Relaxed structures: P42/nmc ZrO2(100) on P4/nmm CaHBr(001)

3 cells of ZrO2(100) on 4 of CaHBr(001), with [001] along [110]; the film is strained by +4.4% and +0.7% in the plane and −1.0% along its normal. The learned potential PET-MAD placed the film on the substrate, for up to three pairs of terminations. DFT then relaxed up to 6 Å on each side of the interface, with the rest of the substrate held and the rest of the film rigid, and the same atoms of each slab alone.

The interface (24 Br, 24 Ca, 24 H, 66 O and 33 Zr atoms), relaxed in r2SCAN+rVV10:
171
Lattice="3.8405 3.8405 0 -7.681 7.681 0 0 0 56" pbc="T T F"
Br -1.922 3.845 7.104
Br 1.919 3.845 7.104
Br -5.762 7.685 7.104
Br -1.922 7.685 7.104
Ca -0.001 1.923 8.461
Ca -3.842 5.763 8.461
Ca -0.001 5.763 8.461
Ca -3.842 9.604 8.461
H -0.001 0.002 9.748
H 1.914 1.922 9.747
H -3.841 3.843 9.748
H -0.001 3.843 9.748
H -1.927 5.762 9.747
H 1.914 5.762 9.747
H -3.841 7.683 9.748
H -1.927 9.603 9.747
Ca -1.926 3.843 11.041
Ca 1.914 3.843 11.041
Ca -5.767 7.683 11.041
Ca -1.926 7.683 11.041
Br 0 1.92 12.342
Br -3.841 5.761 12.342
Br 0 5.761 12.342
Br -3.841 9.601 12.342
Br -1.92 3.841 15.013
Br 1.92 3.841 15.013
Br -5.761 7.681 15.013
Br -1.92 7.681 15.013
Ca 0 1.92 16.325
Ca -3.841 5.761 16.325
Ca 0 5.761 16.325
Ca -3.841 9.601 16.325
H 0 0 17.617
H -1.92 1.92 17.617
H 1.92 1.92 17.617
H -3.841 3.841 17.617
H 0 3.841 17.617
H -5.761 5.761 17.617
H -1.92 5.761 17.617
H -3.841 7.681 17.617
Ca -1.92 3.841 18.91
Ca 1.92 3.841 18.91
Ca -5.761 7.681 18.91
Ca -1.92 7.681 18.91
Br 0 1.92 20.222
Br -3.841 5.761 20.222
Br 0 5.761 20.222
Br -3.841 9.601 20.222
Br -1.92 3.841 22.893
Br 1.92 3.841 22.893
Br -5.761 7.681 22.893
Br -1.92 7.681 22.893
Ca -0.002 1.921 24.177
Ca -3.839 5.758 24.178
Ca -0.001 5.76 24.224
Ca -3.84 9.601 24.217
H 0 0.011 25.5
H -1.9 1.907 25.462
H 1.909 1.919 25.502
H 0.011 3.817 25.462
H -3.853 3.861 25.462
H -5.748 5.76 25.501
H -1.943 5.772 25.462
H -3.84 7.668 25.502
Ca -1.921 3.838 26.718
Ca -5.761 7.68 26.749
Ca 1.912 3.848 26.791
Ca -1.912 7.672 26.792
Br -0.004 5.755 27.985
Br -0.066 1.982 28.121
Br -3.776 5.692 28.123
Br -3.837 9.603 28.115
O -0.242 0.367 30.93
O -2.808 2.958 30.882
O -1.04 4.723 30.939
O -5.399 5.524 30.93
O 1.538 2.144 30.978
O -3.624 7.303 30.978
Zr -0.727 2.466 31.228
Zr -3.301 5.038 31.227
Zr -5.853 7.595 31.303
Zr -0.044 5.721 32.423
Zr 2.518 3.162 32.457
Zr -2.604 8.283 32.457
O 0.21 3.416 32.75
O 2.073 5.289 32.677
O -2.35 5.975 32.749
O -0.479 7.839 32.677
O -4.892 8.555 32.799
O -3.028 10.419 32.757
O 2.162 2.838 34.519
O -0.383 5.383 34.501
O -2.927 7.927 34.519
O 0.265 0.922 34.679
Zr -0.354 2.861 34.678
O -2.289 3.479 34.675
Zr -2.908 5.416 34.678
O -4.846 6.034 34.679
Zr -5.488 7.962 34.693
O -1.492 1.716 36.332
O 0.43 3.636 36.332
Zr 2.915 3.562 36.332
O -4.052 4.276 36.332
Zr 0.354 6.122 36.332
O -2.13 6.197 36.332
O -6.613 6.837 36.332
Zr -2.206 8.683 36.332
O -4.691 8.757 36.332
O 0.268 0.908 38.111
O 2.19 2.826 38.112
Zr -0.298 2.905 38.114
O -2.292 3.469 38.111
O -0.371 5.386 38.112
Zr -2.858 5.465 38.114
O -4.852 6.029 38.111
O -2.931 7.946 38.112
Zr -5.419 8.026 38.114
O -1.492 1.716 39.891
O 0.43 3.636 39.892
Zr 2.915 3.562 39.892
O -4.052 4.276 39.891
Zr 0.354 6.122 39.892
O -2.13 6.197 39.892
O -6.613 6.837 39.891
Zr -2.206 8.683 39.892
O -4.691 8.757 39.892
O 0.268 0.908 41.671
O 2.19 2.826 41.672
Zr -0.298 2.905 41.673
O -2.292 3.469 41.671
O -0.371 5.386 41.672
Zr -2.858 5.465 41.673
O -4.852 6.029 41.671
O -2.931 7.946 41.672
Zr -5.419 8.026 41.673
O -1.492 1.716 43.451
O 0.43 3.636 43.452
Zr 2.915 3.562 43.452
O -4.052 4.276 43.451
Zr 0.354 6.122 43.452
O -2.13 6.197 43.452
O -6.613 6.837 43.451
Zr -2.206 8.683 43.452
O -4.691 8.757 43.452
O 0.267 0.916 45.101
Zr -0.359 2.856 45.095
O -2.293 3.477 45.101
Zr -2.919 5.416 45.095
O -4.854 6.037 45.101
Zr -5.48 7.976 45.095
O 2.179 2.817 45.274
O -0.381 5.377 45.274
O -2.941 7.938 45.274
O 0.191 3.394 47.019
O -2.369 5.954 47.019
O -4.929 8.514 47.019
O 2.053 5.255 47.104
O -0.507 7.816 47.104
O -3.067 10.376 47.104
Zr 2.502 3.142 47.361
Zr -0.058 5.703 47.361
Zr -2.618 8.263 47.361
Zr -0.75 2.454 48.536
Zr -3.31 5.015 48.536
Zr -5.87 7.575 48.536
O 1.501 2.143 48.839
O -1.059 4.703 48.839
O -3.619 7.264 48.839
O -0.26 0.379 48.894
O -2.82 2.939 48.894
O -5.381 5.5 48.894

The strained slab of P42/nmc ZrO2(100) alone (66 O and 33 Zr atoms), relaxed in r2SCAN+rVV10:
99
Lattice="3.8405 3.8405 0 -7.681 7.681 0 0 0 32" pbc="T T F"
O -0.286 0.36 7.009
O -2.846 2.92 7.009
O -5.407 5.48 7.009
O 1.481 2.127 7.072
O -1.079 4.687 7.073
O -3.639 7.248 7.072
Zr -0.761 2.445 7.364
Zr -3.321 5.005 7.364
Zr -5.881 7.566 7.364
Zr 2.491 3.137 8.54
Zr -0.07 5.697 8.54
Zr -2.63 8.257 8.54
O 2.062 5.268 8.81
O -0.499 7.828 8.81
O -3.059 10.389 8.81
O 0.197 3.404 8.87
O -2.363 5.964 8.87
O -4.923 8.524 8.87
O 2.168 2.813 10.618
O -0.393 5.373 10.618
O -2.953 7.934 10.618
O 0.263 0.911 10.79
Zr -0.364 2.846 10.793
O -2.298 3.471 10.79
Zr -2.924 5.406 10.793
O -4.858 6.032 10.79
Zr -5.485 7.966 10.793
O -1.5 1.709 12.44
O 0.422 3.63 12.44
Zr 2.907 3.555 12.441
O -4.06 4.269 12.44
Zr 0.346 6.116 12.441
O -2.138 6.19 12.44
O -6.62 6.83 12.44
Zr -2.214 8.676 12.441
O -4.699 8.75 12.44
O 0.26 0.902 14.219
O 2.182 2.819 14.22
Zr -0.306 2.898 14.222
O -2.3 3.462 14.219
O -0.379 5.379 14.22
Zr -2.866 5.459 14.222
O -4.86 6.022 14.219
O -2.939 7.939 14.22
Zr -5.426 8.019 14.222
O -1.5 1.709 16
O 0.422 3.63 16
Zr 2.907 3.555 16
O -4.06 4.269 16
Zr 0.346 6.116 16
O -2.138 6.19 16
O -6.62 6.83 16
Zr -2.214 8.676 16
O -4.699 8.75 16
O 0.26 0.902 17.779
O 2.182 2.819 17.78
Zr -0.306 2.898 17.782
O -2.3 3.462 17.779
O -0.379 5.379 17.78
Zr -2.866 5.459 17.782
O -4.86 6.022 17.779
O -2.939 7.939 17.78
Zr -5.426 8.019 17.782
O -1.5 1.709 19.56
O 0.422 3.63 19.56
Zr 2.907 3.555 19.56
O -4.06 4.269 19.56
Zr 0.346 6.116 19.56
O -2.138 6.19 19.56
O -6.62 6.83 19.56
Zr -2.214 8.676 19.56
O -4.699 8.75 19.56
O 0.259 0.91 21.209
Zr -0.367 2.849 21.203
O -2.301 3.47 21.209
Zr -2.927 5.409 21.203
O -4.862 6.03 21.209
Zr -5.488 7.97 21.203
O 2.171 2.81 21.382
O -0.389 5.371 21.382
O -2.949 7.931 21.382
O 0.183 3.387 23.128
O -2.377 5.947 23.128
O -4.937 8.508 23.128
O 2.045 5.248 23.212
O -0.515 7.809 23.212
O -3.075 10.369 23.212
Zr 2.494 3.136 23.47
Zr -0.066 5.696 23.47
Zr -2.626 8.256 23.47
Zr -0.758 2.447 24.644
Zr -3.318 5.008 24.644
Zr -5.878 7.568 24.644
O 1.493 2.136 24.947
O -1.067 4.697 24.947
O -3.627 7.257 24.947
O -0.268 0.372 25.003
O -2.828 2.933 25.003
O -5.388 5.493 25.003
